Relaxed structures from a DFT study of the gas-phase addition Ta((CH3)3CN)(N(CH3)2)3 + H2 → TaH((CH3)3CNH)(N(CH3)2)3

They can include metastable forms and fragments. Learned potentials proposed many of the starting structures.

A free molecule (10 C, 29 H, 4 N and 1 Ta atoms, singlet), relaxed in ωB97X-D3(BJ):
44
pbc="F F F"
Ta -0.504 -0.207 -0.011
C 0.964 3.284 -1.308
H 1.496 4.228 -1.102
H 0.925 3.148 -2.401
H -0.068 3.369 -0.935
C 1.666 2.091 -0.642
C 3.102 1.967 -1.174
H 3.685 2.879 -0.971
H 3.099 1.803 -2.265
H 3.613 1.113 -0.703
C 1.699 2.297 0.876
H 0.677 2.373 1.279
H 2.205 1.458 1.375
H 2.236 3.225 1.127
N 0.941 0.851 -0.946
H 0.929 0.713 -1.952
C 0.149 -0.986 2.885
H 0.19 -2.031 3.248
H 0.793 -0.378 3.549
H -0.882 -0.622 2.986
N 0.592 -0.887 1.505
C 1.962 -1.345 1.346
H 2.057 -2.425 1.571
H 2.312 -1.167 0.32
H 2.644 -0.804 2.029
C 0.291 -2.263 -2.064
H -0.024 -3.324 -2.101
H 0.61 -1.972 -3.085
H 1.177 -2.198 -1.413
N -0.772 -1.411 -1.571
C -1.992 -1.507 -2.347
H -2.771 -0.864 -1.911
H -1.834 -1.191 -3.396
H -2.375 -2.546 -2.366
C -3.459 0.235 1.174
H -3.264 1.291 0.947
H -4.369 -0.081 0.625
H -3.689 0.145 2.255
N -2.316 -0.57 0.808
C -2.559 -1.979 1.092
H -2.787 -2.145 2.163
H -3.412 -2.37 0.503
H -1.676 -2.59 0.844
H -1.261 1.395 0.159
